Relaxed point defects in SGaLi5As2 (I-4m2)

Each is one defect in a periodic cell, named by the atoms that it adds and removes. Nearby atoms may have rearranged, and its site needn't be the most stable one. Unless it was free, the lattice is the bulk crystal's, which may come from another functional.

One S vacancy (As18Ga9Li45S8), relaxed in r2SCAN+rVV10:
80
Lattice="12.3417 0 0 0 12.3417 0 -6.1708 -6.1708 8.9314" pbc="T T T"
S 4.123 0 0
S 8.219 0 0
S 0 4.123 0
S 4.117 4.117 0
S 8.224 4.117 0
S 0 8.219 0
S 4.117 8.224 0
S 8.224 8.224 0
Li 0 2.071 1.339
Li 4.122 2.064 1.339
Li 8.22 2.064 1.339
Li 0 6.171 1.346
Li 4.116 6.171 1.344
Li 8.226 6.171 1.344
Li 0 10.271 1.339
Li 4.122 10.278 1.339
Li 8.22 10.278 1.339
Li 2.131 0 1.502
Li 6.171 0 1.473
Li 10.211 0 1.502
Li 2.06 4.115 1.469
Li 6.171 4.117 1.472
Li 10.282 4.115 1.469
Li 2.06 8.227 1.469
Li 6.171 8.225 1.472
Li 10.282 8.227 1.469
As -2.054 -2.051 2.985
As 2.054 -2.051 2.985
As 6.171 -2.059 2.997
As -2.054 2.051 2.985
As 2.054 2.051 2.985
As 6.171 2.059 2.997
As -2.061 6.171 3
As 2.061 6.171 3
As 6.171 6.171 2.999
Ga 0 -2.053 4.458
Ga 4.111 -2.059 4.466
Ga 8.23 -2.059 4.466
Li -2.056 0 4.466
Li 2.056 0 4.466
Li 6.171 0 4.466
Ga 0 2.053 4.458
Ga 4.111 2.059 4.466
Ga 8.23 2.059 4.466
Li -2.063 4.108 4.466
Li 2.063 4.108 4.466
Li 6.171 4.115 4.465
Ga 0 6.171 4.466
Ga 4.118 6.171 4.474
Ga 8.224 6.171 4.474
Li -2.063 8.234 4.466
Li 2.063 8.234 4.466
Li 6.171 8.227 4.465
As 0 0 5.932
As 4.112 0 5.934
As 8.229 0 5.934
As 0 4.11 5.931
As 4.12 4.116 5.947
As 8.222 4.116 5.947
As 0 8.232 5.931
As 4.12 8.225 5.947
As 8.222 8.225 5.947
Li 6.171 -4.04 7.429
Li 6.171 4.04 7.429
Li -2.056 -4.111 7.462
Li 2.056 -4.111 7.462
Li -2.054 0 7.459
Li 2.054 0 7.459
Li 6.171 0 7.458
Li -2.056 4.111 7.462
Li 2.056 4.111 7.462
Li 0 -2.055 7.587
Li -4.107 -2.049 7.592
Li 4.107 -2.049 7.592
Li -4.107 2.049 7.592
Li 4.107 2.049 7.592
Li 0 2.055 7.587
Li -4.1 6.171 7.592
Li 0 6.171 7.585
Li 4.1 6.171 7.592
